Relaxed structures from a DFT study of gaseous TeOBr2; name: dibromooxotellurium

They can include metastable forms and fragments. An ion may have rearranged or come apart. Learned potentials proposed many of the starting structures.

The neutral form of TeOBr2 (2 Br, 1 O and 1 Te atoms, singlet), relaxed in ωB97X-D3(BJ):
4
pbc="F F F"
Te -0.51 -0.179 -0.578
O 0.926 -1.05 -1.122
Br 0.33 2.098 -0.088
Br -0.746 -0.87 1.788

The cation of TeOBr2 (2 Br, 1 O and 1 Te atoms, charge +1, doublet), relaxed in ωB97X-D3(BJ):
4
pbc="F F F"
Te -0.447 -0.243 -0.618
O 1.321 -0.918 -0.73
Br 0.073 2.067 -0.278
Br -0.947 -0.906 1.626

The anion of TeOBr2 (2 Br, 1 O and 1 Te atoms, charge -1, doublet), relaxed in ωB97X-D3(BJ):
4
pbc="F F F"
Te -0.271 0.121 0.041
O 1.356 -0.606 -0.206
Br 0.226 2.427 -1.313
Br -1.311 -1.942 1.478
